Relaxed structures: P-6m2 WN(0001) on P63/mmc Ho(0001)

7 cells of WN(0001) on 4 of Ho(0001), with [1-540] along [11-20]; the film is strained by −4.5% and −4.5% in the plane and +3.4% along its normal. The learned potential PET-MAD placed the film on the substrate, for up to three pairs of terminations. DFT then relaxed up to 6 Å on each side of the interface, with the rest of the substrate held and the rest of the film rigid, and the same atoms of each slab alone.

The interface (20 Ho, 28 N and 28 W atoms), relaxed in r2SCAN+rVV10:
76
Lattice="7.1894 0 0 -3.5947 6.2262 0 0 0 38.4" pbc="T T F"
Ho 1.798 1.025 7.498
Ho 5.392 1.025 7.498
Ho 0 4.138 7.498
Ho 3.595 4.138 7.498
Ho 0.001 2.072 10.255
Ho 3.595 2.072 10.255
Ho -1.797 5.186 10.255
Ho 1.798 5.186 10.255
Ho 1.797 1.038 13.128
Ho 5.392 1.038 13.128
Ho 0 4.151 13.128
Ho 3.595 4.151 13.128
Ho -0.082 2.066 15.894
Ho 3.598 2.072 15.938
Ho 1.845 5.113 15.893
Ho -1.758 5.26 15.898
Ho -0.008 4.139 18.833
Ho 5.338 0.678 18.873
Ho 1.52 1.249 18.868
Ho 3.915 4.273 18.877
N 3.584 6.212 20.438
N 0.523 2.648 20.531
N -1.566 4.417 20.53
N 1.011 5.343 20.53
N 2.618 0.866 20.645
N 5.101 1.822 20.645
N 3.032 3.494 20.644
W 4.107 0.576 21.915
W -0.517 1.466 21.855
W 2.037 2.349 21.915
W 4.607 3.256 21.915
W -0.011 4.136 21.871
W 2.554 5.032 21.855
W -2.07 5.909 21.854
N 2.55 0.859 23.328
N 5.139 1.764 23.33
N 0.485 2.65 23.303
N 3.061 3.555 23.331
N -1.545 4.447 23.302
N 1.025 5.307 23.302
N 3.584 6.21 23.293
W -0.513 1.459 24.842
W 2.567 5.041 24.842
W -2.07 5.917 24.843
W 4.104 0.568 24.865
W 2.036 2.363 24.868
W 4.626 3.259 24.866
W -0.005 4.141 24.86
N 2.564 0.879 26.358
N 5.131 1.769 26.358
N 0.51 2.658 26.358
N 3.077 3.548 26.358
N -1.545 4.437 26.358
N 1.023 5.327 26.358
N 3.591 6.216 26.358
W 4.107 0.585 27.85
W -0.515 1.474 27.85
W 2.053 2.364 27.85
W 4.62 3.253 27.85
W -0.002 4.143 27.85
W 2.566 5.032 27.85
W -2.056 5.922 27.85
N 2.564 0.881 29.298
N 5.132 1.771 29.298
N 0.51 2.66 29.298
N 3.078 3.55 29.298
N -1.544 4.439 29.298
N 1.024 5.329 29.298
N 3.591 6.218 29.298
W 4.105 0.588 30.789
W -0.517 1.477 30.789
W 2.05 2.367 30.789
W 4.618 3.256 30.789
W -0.004 4.146 30.789
W 2.564 5.035 30.789
W -2.058 5.925 30.789

The strained slab of P-6m2 WN(0001) alone (28 N and 28 W atoms), relaxed in r2SCAN+rVV10:
56
Lattice="7.1894 0 0 -3.5947 6.2262 0 0 0 23.04" pbc="T T F"
N 2.548 0.873 6.474
N 5.116 1.763 6.474
N 0.494 2.652 6.474
N 3.062 3.542 6.474
N -1.56 4.431 6.474
N 1.008 5.321 6.474
N 3.575 6.21 6.474
W 4.089 0.575 7.663
W -0.533 1.465 7.663
W 2.035 2.354 7.663
W 4.603 3.244 7.663
W -0.019 4.133 7.663
W 2.548 5.023 7.663
W -2.073 5.912 7.663
N 2.546 0.872 9.189
N 5.114 1.762 9.189
N 0.492 2.651 9.189
N 3.06 3.541 9.189
N -1.562 4.43 9.189
N 1.006 5.32 9.189
N 3.573 6.209 9.189
W 4.086 0.577 10.625
W -0.536 1.466 10.625
W 2.031 2.356 10.625
W 4.599 3.245 10.624
W -0.023 4.135 10.624
W 2.545 5.024 10.625
W -2.077 5.914 10.624
N 2.55 0.87 12.108
N 5.117 1.759 12.108
N 0.496 2.649 12.108
N 3.063 3.538 12.108
N -1.559 4.428 12.108
N 1.009 5.317 12.108
N 3.577 6.207 12.108
W 4.093 0.575 13.6
W -0.529 1.465 13.6
W 2.038 2.354 13.6
W 4.606 3.244 13.6
W -0.016 4.133 13.6
W 2.552 5.023 13.6
W -2.07 5.912 13.6
N 2.55 0.872 15.048
N 5.118 1.761 15.048
N 0.496 2.651 15.048
N 3.064 3.54 15.048
N -1.558 4.43 15.048
N 1.01 5.319 15.048
N 3.577 6.208 15.048
W 4.091 0.578 16.539
W -0.531 1.468 16.539
W 2.037 2.357 16.539
W 4.604 3.247 16.539
W -0.018 4.136 16.539
W 2.55 5.026 16.539
W -2.072 5.915 16.539
